Relaxed crystal structures

Nb7Te6 (P-1), relaxed in r2SCAN:
{"group": "P-1", "cell": {"a": 10.487, "b": 10.858, "c": 11.654, "alpha": 110.94, "beta": 90.28, "gamma": 90.09}, "sites": [["Nb", "2i", 0.0647, 0.3702, 0.1953], ["Nb", "2i", 0.0639, 0.3722, 0.8885], ["Nb", "2i", 0.0763, 0.3582, 0.534], ["Nb", "2i", 0.1361, 0.0666, 0.0919], ["Nb", "2i", 0.1419, 0.0679, 0.7923], ["Nb", "2i", 0.1612, 0.0959, 0.4418], ["Nb", "2i", 0.2482, 0.2533, 0.3062], ["Nb", "2i", 0.2479, 0.2537, 0.0074], ["Nb", "2i", 0.2473, 0.2449, 0.6868], ["Nb", "2i", 0.3377, 0.4042, 0.5545], ["Nb", "2i", 0.3525, 0.4245, 0.8939], ["Nb", "2i", 0.4209, 0.146, 0.4605], ["Nb", "2i", 0.4286, 0.1357, 0.8186], ["Nb", "2i", 0.4364, 0.1319, 0.1126], ["Te", "2i", 0.0211, 0.825, 0.3531], ["Te", "2i", 0.0387, 0.8118, 0.0217], ["Te", "2i", 0.0245, 0.8126, 0.694], ["Te", "2i", 0.1819, 0.5293, 0.7643], ["Te", "2i", 0.1845, 0.5315, 0.421], ["Te", "2i", 0.1946, 0.54, 0.1025], ["Te", "2i", 0.3126, 0.9482, 0.903], ["Te", "2i", 0.3173, 0.968, 0.5796], ["Te", "2i", 0.3159, 0.9697, 0.2314], ["Te", "2i", 0.4793, 0.6896, 0.3064], ["Te", "2i", 0.4811, 0.6715, 0.9662], ["Te", "2i", 0.4852, 0.6745, 0.6482]]}

InNb6Te8 (P-6), relaxed in r2SCAN:
{"group": "P-6", "cell": {"a": 10.811, "c": 3.672}, "sites": [["In", "1a", 0, 0, 0], ["Nb", "3j", 0.4869, 0.0998, 0], ["Nb", "3k", 0.0997, 0.6102, 0.5], ["Te", "1c", "1/3", "2/3", 0], ["Te", "1f", "2/3", "1/3", 0.5], ["Te", "3j", 0.3383, 0.275, 0], ["Te", "3k", 0.0636, 0.3355, 0.5]]}

Nb3Te (P4/nmm), relaxed in r2SCAN:
{"group": "P4/nmm", "origin": 2, "cell": {"a": 3.448, "c": 14.272}, "sites": [["Nb", "2c", 0.25, 0.25, 0.0568], ["Nb", "2c", 0.25, 0.25, 0.8341], ["Nb", "2c", 0.25, 0.25, 0.2746], ["Te", "2c", 0.25, 0.25, 0.6206]]}

Nb4SiTe4 (Pbam), relaxed in r2SCAN:
{"group": "Pbam", "cell": {"a": 10.945, "b": 19.011, "c": 4.848}, "sites": [["Nb", "4g", 0.0603, 0.1165, 0], ["Nb", "4g", 0.2031, 0.9657, 0], ["Nb", "4h", 0.1009, 0.8932, 0.5], ["Nb", "4h", 0.1861, 0.0583, 0.5], ["Si", "4e", 0, 0, 0.25], ["Te", "4g", 0.1721, 0.8174, 0], ["Te", "4g", 0.181, 0.5997, 0], ["Te", "4h", 0.1021, 0.1998, 0.5], ["Te", "4h", 0.1528, 0.4407, 0.5]]}

Nb4PTe4 (Pbam), relaxed in r2SCAN:
{"group": "Pbam", "cell": {"a": 10.858, "b": 18.997, "c": 4.86}, "sites": [["Nb", "4g", 0.0623, 0.1126, 0], ["Nb", "4g", 0.198, 0.9652, 0], ["Nb", "4h", 0.096, 0.8954, 0.5], ["Nb", "4h", 0.1834, 0.0551, 0.5], ["P", "4e", 0, 0, 0.2499], ["Te", "4g", 0.1679, 0.8169, 0], ["Te", "4g", 0.1771, 0.5968, 0], ["Te", "4h", 0.1075, 0.1983, 0.5], ["Te", "4h", 0.1534, 0.4378, 0.5]]}
